Relaxed structures: R-3m CdCN2(01-12) on F-43m InP(110)

4 cells of CdCN2(01-12) on 3 of InP(110), with [2-1-10] along [1-1-2]; the film is strained by +2.0% and −3.3% in the plane and +1.8% along its normal. The learned potential PET-MAD placed the film on the substrate, for up to three pairs of terminations. DFT then relaxed up to 6 Å on each side of the interface, with the rest of the substrate held and the rest of the film rigid, and the same atoms of each slab alone.

The interface (28 C, 28 Cd, 33 In, 56 N and 33 P atoms), relaxed in r2SCAN+rVV10:
178
Lattice="4.162 5.886 0 -8.3241 5.886 0 0 0 56" pbc="T T F"
P -2.083 4.235 7.395
P 2.079 4.235 7.395
P -2.083 10.121 7.395
In -4.165 5.468 8.056
In -0.003 5.468 8.056
In -4.165 11.354 8.056
In -2.078 2.93 9.615
In -6.24 8.816 9.615
In -2.078 8.816 9.615
P 0.002 1.466 9.715
P -4.16 7.352 9.715
P 0.002 7.352 9.715
P -2.08 4.383 11.749
P 2.082 4.383 11.749
P -2.08 10.269 11.749
In -4.16 5.865 11.809
In 0.002 5.865 11.809
In -4.16 11.752 11.809
P 0 1.472 13.855
In -2.081 2.943 13.855
In 2.081 2.943 13.855
P -4.162 7.357 13.855
P 0 7.357 13.855
In -2.081 8.829 13.855
In 0 0 15.936
P -6.243 4.414 15.936
P -2.081 4.415 15.936
P 2.081 4.415 15.936
In -4.162 5.886 15.936
In 0 5.886 15.936
P 0 1.472 18.017
In -2.081 2.943 18.017
In 2.081 2.943 18.017
P -4.162 7.357 18.017
P 0 7.357 18.017
In -2.081 8.829 18.017
In 0 0 20.098
P -6.243 4.414 20.098
P -2.081 4.415 20.098
P 2.081 4.415 20.098
In -4.162 5.886 20.098
In 0 5.886 20.098
P 0 1.472 22.179
In -2.081 2.943 22.179
In 2.081 2.943 22.179
P -4.162 7.357 22.179
P 0 7.357 22.179
In -2.081 8.829 22.179
In -4.169 5.867 24.247
In -4.157 11.759 24.218
P -2.086 4.408 24.281
P 2.094 4.405 24.288
In 0.003 5.879 24.27
P -2.09 10.278 24.259
P -0.011 1.607 26.18
In -2.081 8.766 26.316
In -2.136 2.993 26.422
P -4.163 7.28 26.376
P 0.012 7.33 26.351
In -6.188 8.811 26.377
In -8.242 5.882 28.043
P 2.073 4.581 28.339
In -4.139 5.658 28.348
P -2.165 10.178 28.407
P -2.005 4.332 28.581
In -0.104 6.055 28.565
N 2.421 3.863 29.927
N 0.253 0.875 30.054
N -4.197 7.028 30.206
Cd -3.685 9.334 30.408
C -0.694 1.127 30.812
C 1.501 3.866 30.805
C -3.316 6.617 31.032
Cd -1.857 3.84 31.137
Cd -6.195 6.564 31.119
Cd 0.154 6.889 31.097
N -4.048 3.261 31.238
C -5.098 3.8 31.439
N -1.611 1.419 31.546
N 0.647 3.839 31.635
N -2.039 10.227 31.676
N -2.477 6.269 31.81
N -6.081 6.756 33.346
N -4.248 9.395 33.262
N 0.135 6.698 33.393
N -1.907 3.754 33.487
C -5.031 10.124 33.849
Cd -1.796 1.421 33.884
Cd -6.167 4.373 33.945
Cd 0.279 4.414 33.908
Cd -3.847 7.228 33.912
C -0.768 7.323 33.941
C -6.985 7.367 33.92
C -2.862 4.344 33.98
N -3.827 4.944 34.449
N 2.503 5.009 34.418
N 0.429 2.066 34.482
N -1.684 7.946 34.468
N -2.228 1.635 36.197
N -6.39 4.578 36.197
N -0.147 4.578 36.197
N -4.309 7.521 36.197
C -3.072 2.316 36.765
Cd 0.057 2.316 36.765
C -7.234 5.259 36.765
Cd -4.105 5.259 36.765
C -0.991 5.259 36.765
Cd 2.138 5.259 36.765
C -5.153 8.202 36.765
Cd -2.024 8.202 36.765
N -3.92 2.995 37.333
N -8.082 5.938 37.333
N -1.839 5.938 37.333
N -6.001 8.881 37.333
N -0.253 2.446 39.069
N -4.415 5.389 39.069
N 1.828 5.389 39.069
N -2.334 8.332 39.069
Cd -0.049 0.184 39.637
Cd -4.211 3.127 39.637
C -1.097 3.127 39.637
Cd 2.032 3.127 39.637
C -5.259 6.07 39.637
Cd -2.13 6.07 39.637
C 0.984 6.07 39.637
C -3.178 9.013 39.637
N -1.945 3.806 40.205
N -6.107 6.749 40.205
N 0.136 6.749 40.205
N -4.026 9.692 40.205
N -0.359 0.314 41.941
N -4.521 3.257 41.941
N 1.722 3.257 41.941
N -2.44 6.2 41.941
C -1.203 0.995 42.509
C -5.365 3.938 42.509
Cd -2.236 3.938 42.509
C 0.878 3.938 42.509
Cd -6.399 6.88 42.509
C -3.284 6.881 42.509
Cd -0.155 6.88 42.509
Cd -4.317 9.823 42.509
N -2.051 1.673 43.077
N -6.213 4.616 43.077
N 0.03 4.616 43.077
N -4.132 7.559 43.077
N -2.554 4.184 44.823
N -6.716 7.127 44.823
N -0.473 7.127 44.823
N -4.635 10.07 44.823
C 0.696 1.893 45.318
C -3.466 4.836 45.318
C 2.777 4.836 45.318
C -1.385 7.779 45.318
Cd -2.43 1.896 45.391
Cd -6.592 4.839 45.391
Cd -0.349 4.839 45.391
Cd -4.511 7.782 45.391
N -0.212 2.542 45.819
N -4.374 5.485 45.819
N 1.869 5.485 45.819
N -2.293 8.428 45.819
N -2.656 2.057 47.794
N -6.818 5 47.794
N -0.575 5 47.794
N -4.737 7.943 47.794
Cd -0.409 2.683 48.136
Cd -4.571 5.626 48.136
Cd 1.672 5.626 48.136
Cd -2.49 8.569 48.136
C -3.604 2.732 48.222
C -7.766 5.675 48.222
C -1.523 5.675 48.222
C -5.685 8.618 48.222
N -0.374 0.451 48.636
N -4.536 3.394 48.636
N 1.707 3.394 48.636
N -2.455 6.337 48.636

The strained slab of R-3m CdCN2(01-12) alone (28 C, 28 Cd and 56 N atoms), relaxed in r2SCAN+rVV10:
112
Lattice="4.162 5.886 0 -8.3241 5.886 0 0 0 32" pbc="T T F"
N -3.848 2.848 6.975
N -8.01 5.792 6.974
N -1.767 5.791 6.975
N -5.929 8.735 6.974
C -0.613 0.56 7.415
C -4.775 3.503 7.416
C 1.468 3.503 7.415
C -2.694 6.446 7.415
Cd -1.727 3.556 7.494
Cd -5.889 6.499 7.494
Cd 0.353 6.498 7.494
Cd -3.808 9.442 7.494
N -1.56 1.229 7.861
N -5.722 4.172 7.861
N 0.521 4.172 7.861
N -3.641 7.115 7.861
N -1.944 3.705 9.794
N -6.106 6.648 9.794
N 0.137 6.648 9.795
N -4.025 9.591 9.794
Cd -1.807 1.404 10.249
Cd -5.969 4.347 10.249
Cd 0.274 4.347 10.249
Cd -3.888 7.29 10.249
C -2.852 4.348 10.308
C -7.014 7.291 10.308
C -0.771 7.291 10.308
C -4.933 10.234 10.308
N 0.399 2.051 10.816
N -3.763 4.995 10.816
N 2.48 4.994 10.816
N -1.682 7.937 10.816
N -2.194 1.624 12.56
N -6.356 4.567 12.56
N -0.113 4.567 12.56
N -4.275 7.51 12.56
C -3.038 2.305 13.129
Cd 0.091 2.304 13.129
C -7.2 5.248 13.129
Cd -4.071 5.247 13.129
C -0.957 5.248 13.129
Cd 2.172 5.247 13.129
C -5.119 8.191 13.129
Cd -1.99 8.19 13.129
N -3.886 2.983 13.696
N -8.048 5.926 13.696
N -1.805 5.926 13.696
N -5.967 8.869 13.696
N -0.219 2.435 15.432
N -4.381 5.378 15.432
N 1.862 5.378 15.432
N -2.3 8.321 15.432
Cd -0.015 0.172 16.001
Cd -4.177 3.115 16.001
C -1.063 3.115 16
Cd 2.066 3.115 16.001
C -5.225 6.059 16
Cd -2.096 6.058 16.001
C 1.018 6.059 16
C -3.144 9.002 16
N -1.911 3.794 16.568
N -6.073 6.737 16.568
N 0.17 6.737 16.568
N -3.992 9.68 16.568
N -0.325 0.302 18.305
N -4.487 3.246 18.305
N 1.756 3.246 18.305
N -2.406 6.189 18.305
C -1.169 0.983 18.872
C -5.331 3.926 18.872
Cd -2.202 3.926 18.873
C 0.912 3.926 18.872
Cd -6.364 6.869 18.873
C -3.25 6.869 18.872
Cd -0.121 6.869 18.873
Cd -4.283 9.812 18.873
N -2.017 1.662 19.44
N -6.179 4.605 19.44
N 0.064 4.605 19.44
N -4.098 7.548 19.44
N -2.52 4.173 21.186
N -6.682 7.116 21.186
N -0.439 7.116 21.186
N -4.601 10.059 21.186
C 0.73 1.882 21.682
C -3.432 4.825 21.682
C 2.811 4.825 21.682
C -1.351 7.768 21.682
Cd -2.396 1.885 21.754
Cd -6.558 4.828 21.754
Cd -0.315 4.828 21.754
Cd -4.477 7.771 21.754
N -0.178 2.531 22.182
N -4.34 5.474 22.182
N 1.903 5.474 22.182
N -2.259 8.417 22.182
N -2.622 2.046 24.157
N -6.784 4.989 24.157
N -0.541 4.989 24.157
N -4.703 7.932 24.157
Cd -0.375 2.671 24.499
Cd -4.537 5.614 24.499
Cd 1.706 5.614 24.499
Cd -2.456 8.557 24.499
C -3.57 2.721 24.585
C -7.732 5.664 24.585
C -1.489 5.664 24.585
C -5.651 8.607 24.585
N -0.34 0.44 24.999
N -4.502 3.383 24.999
N 1.741 3.382 24.999
N -2.421 6.325 24.999
